Relaxed crystal structures

Cu18Sc17MoO36 (P-3m1), relaxed in r2SCANh:
{"group": "P-3m1", "cell": {"a": 9.636, "c": 11.354}, "sites": [["Cu", "6i", 0.1104, 0.8896, 0.2495], ["Cu", "6i", 0.2221, 0.7779, 0.7501], ["Cu", "6i", 0.4444, 0.5556, 0.2501], ["Sc", "1a", 0, 0, 0], ["Sc", "2d", "1/3", "2/3", 0.0001], ["Sc", "2d", "1/3", "2/3", 0.5004], ["Sc", "6g", 0.3334, 0, 0], ["Sc", "6h", 0.3334, 0, 0.5], ["Mo", "1b", 0, 0, 0.5], ["O", "6i", 0.1111, 0.8889, 0.0892], ["O", "6i", 0.1119, 0.8881, 0.4099], ["O", "6i", 0.2221, 0.7779, 0.5895], ["O", "6i", 0.2223, 0.7777, 0.9106], ["O", "6i", 0.4445, 0.5555, 0.0895], ["O", "6i", 0.4444, 0.5556, 0.4107]]}

Cu18MgSc17O36 (P-3m1), relaxed in r2SCANh:
{"group": "P-3m1", "cell": {"a": 9.609, "c": 11.35}, "sites": [["Cu", "6i", 0.1112, 0.8888, 0.2493], ["Cu", "6i", 0.2222, 0.7778, 0.75], ["Cu", "6i", 0.4446, 0.5554, 0.2496], ["Mg", "1a", 0, 0, 0], ["Sc", "1b", 0, 0, 0.5], ["Sc", "2d", "1/3", "2/3", 0.0012], ["Sc", "2d", "1/3", "2/3", 0.4997], ["Sc", "6g", 0.3297, 0, 0], ["Sc", "6h", 0.3332, 0, 0.5], ["O", "6i", 0.1114, 0.8886, 0.0903], ["O", "6i", 0.111, 0.889, 0.4101], ["O", "6i", 0.2222, 0.7778, 0.5894], ["O", "6i", 0.2225, 0.7775, 0.9098], ["O", "6i", 0.4445, 0.5555, 0.0899], ["O", "6i", 0.4445, 0.5555, 0.4102]]}

LaCu18Sc17O36 (P-3m1), relaxed in r2SCANh:
{"group": "P-3m1", "cell": {"a": 9.746, "c": 11.337}, "sites": [["La", "1a", 0, 0, 0], ["Cu", "6i", 0.1202, 0.8798, 0.2527], ["Cu", "6i", 0.2237, 0.7763, 0.7484], ["Cu", "6i", 0.4438, 0.5562, 0.25], ["Sc", "1b", 0, 0, 0.5], ["Sc", "2d", "1/3", "2/3", 0.4991], ["Sc", "2d", "1/3", "2/3", 0.9975], ["Sc", "6g", 0.3398, 0, 0], ["Sc", "6h", 0.3336, 0, 0.5], ["O", "6i", 0.1113, 0.8887, 0.4124], ["O", "6i", 0.125, 0.875, 0.093], ["O", "6i", 0.2226, 0.7774, 0.5878], ["O", "6i", 0.2229, 0.7771, 0.9088], ["O", "6i", 0.4435, 0.5565, 0.0888], ["O", "6i", 0.4446, 0.5554, 0.4109]]}

YCu18Sc17O36 (P-3m1), relaxed in r2SCANh:
{"group": "P-3m1", "cell": {"a": 9.69, "c": 11.343}, "sites": [["Y", "1a", 0, 0, 0], ["Cu", "6i", 0.1157, 0.8843, 0.2514], ["Cu", "6i", 0.223, 0.777, 0.7492], ["Cu", "6i", 0.4442, 0.5558, 0.2501], ["Sc", "1b", 0, 0, 0.5], ["Sc", "2d", "1/3", "2/3", 0.4996], ["Sc", "2d", "1/3", "2/3", 0.9988], ["Sc", "6g", 0.3367, 0, 0], ["Sc", "6h", 0.3335, 0, 0.5], ["O", "6i", 0.1112, 0.8888, 0.4115], ["O", "6i", 0.118, 0.882, 0.0912], ["O", "6i", 0.2224, 0.7776, 0.5887], ["O", "6i", 0.2226, 0.7774, 0.9097], ["O", "6i", 0.444, 0.556, 0.0892], ["O", "6i", 0.4445, 0.5555, 0.4107]]}

Cu18Sc17InO36 (P-3m1), relaxed in r2SCANh:
{"group": "P-3m1", "cell": {"a": 9.654, "c": 11.357}, "sites": [["Cu", "6i", 0.113, 0.887, 0.2486], ["Cu", "6i", 0.2225, 0.7775, 0.7501], ["Cu", "6i", 0.4444, 0.5556, 0.25], ["Sc", "1a", 0, 0, 0], ["Sc", "2d", "1/3", "2/3", 0.5006], ["Sc", "2d", "1/3", "2/3", 1], ["Sc", "6g", 0.3335, 0, 0], ["Sc", "6h", 0.3347, 0, 0.5], ["In", "1b", 0, 0, 0.5], ["O", "6i", 0.1112, 0.8888, 0.0886], ["O", "6i", 0.1138, 0.8862, 0.4088], ["O", "6i", 0.2223, 0.7777, 0.5895], ["O", "6i", 0.2223, 0.7777, 0.9107], ["O", "6i", 0.4444, 0.5556, 0.0894], ["O", "6i", 0.4443, 0.5557, 0.4107]]}

Cu18Sc17RhO36 (P-3m1), relaxed in r2SCANh:
{"group": "P-3m1", "cell": {"a": 9.606, "c": 11.354}, "sites": [["Cu", "6i", 0.1066, 0.8934, 0.2499], ["Cu", "6i", 0.2219, 0.7781, 0.7497], ["Cu", "6i", 0.4447, 0.5553, 0.2502], ["Sc", "1a", 0, 0, 0], ["Sc", "2d", "1/3", "2/3", 0.4997], ["Sc", "2d", "1/3", "2/3", 0.9999], ["Sc", "6g", 0.3333, 0, 0], ["Sc", "6h", 0.3314, 0, 0.5], ["Rh", "1b", 0, 0, 0.5], ["O", "6i", 0.1087, 0.8913, 0.41], ["O", "6i", 0.111, 0.889, 0.0896], ["O", "6i", 0.2219, 0.7781, 0.589], ["O", "6i", 0.2222, 0.7778, 0.9102], ["O", "6i", 0.4445, 0.5555, 0.0897], ["O", "6i", 0.4447, 0.5553, 0.4105]]}

Cu18Sc17VO36 (P-3m1), relaxed in r2SCANh:
{"group": "P-3m1", "cell": {"a": 9.606, "c": 11.343}, "sites": [["Cu", "6i", 0.1079, 0.8921, 0.2507], ["Cu", "6i", 0.2217, 0.7783, 0.7496], ["Cu", "6i", 0.4446, 0.5554, 0.2501], ["Sc", "1a", 0, 0, 0], ["Sc", "2d", "1/3", "2/3", 0.4995], ["Sc", "2d", "1/3", "2/3", 0.9998], ["Sc", "6g", 0.3332, 0, 0], ["Sc", "6h", 0.3313, 0, 0.5], ["V", "1b", 0, 0, 0.5], ["O", "6i", 0.107, 0.893, 0.4114], ["O", "6i", 0.111, 0.889, 0.0899], ["O", "6i", 0.2219, 0.7781, 0.5889], ["O", "6i", 0.2221, 0.7779, 0.9102], ["O", "6i", 0.4444, 0.5556, 0.0896], ["O", "6i", 0.4447, 0.5553, 0.4105]]}
